Relaxed crystal structures

BaMg9Ag2 (I41/amd), relaxed in r2SCAN:
{"group": "I4_1/amd", "origin": 2, "cell": {"a": 12.117, "c": 7.842}, "sites": [["Ba", "4a", 0, 0.75, 0.125], ["Mg", "4b", 0, 0.25, 0.375], ["Mg", "32i", 0.124, 0.0488, 0.1935], ["Ag", "8d", 0, 0, 0.5]]}

BaTbAgTe3 (Cmcm), relaxed in r2SCAN:
{"group": "Cmcm", "cell": {"a": 4.531, "b": 15.128, "c": 11.506}, "sites": [["Ag", "4c", 0, 0.4694, 0.25], ["Ba", "4c", 0, 0.7549, 0.25], ["Tb", "4a", 0, 0, 0], ["Te", "4c", 0, 0.0798, 0.25], ["Te", "8f", 0, 0.3621, 0.0525]]}

BaLaAgTe3 (Cmcm), relaxed in r2SCAN:
{"group": "Cmcm", "cell": {"a": 4.64, "b": 15.221, "c": 11.899}, "sites": [["Ag", "4c", 0, 0.4718, 0.25], ["Ba", "4c", 0, 0.7533, 0.25], ["La", "4a", 0, 0, 0], ["Te", "4c", 0, 0.0816, 0.25], ["Te", "8f", 0, 0.3588, 0.0625]]}

BaTbAgTe3 (Cmcm), relaxed in r2SCANh:
{"group": "Cmcm", "cell": {"a": 4.531, "b": 15.112, "c": 11.497}, "sites": [["Ag", "4c", 0, 0.4695, 0.25], ["Ba", "4c", 0, 0.7548, 0.25], ["Tb", "4a", 0, 0, 0], ["Te", "4c", 0, 0.0797, 0.25], ["Te", "8f", 0, 0.3622, 0.0524]]}

BaAg2GeTe4 (I222), relaxed in r2SCAN:
{"group": "I222", "cell": {"a": 7.51, "b": 7.981, "c": 8.851}, "sites": [["Ag", "4i", 0, 0, 0.3297], ["Ba", "2b", 0.5, 0, 0], ["Ge", "2d", 0, 0.5, 0], ["Te", "8k", 0.1997, 0.3093, 0.1671]]}
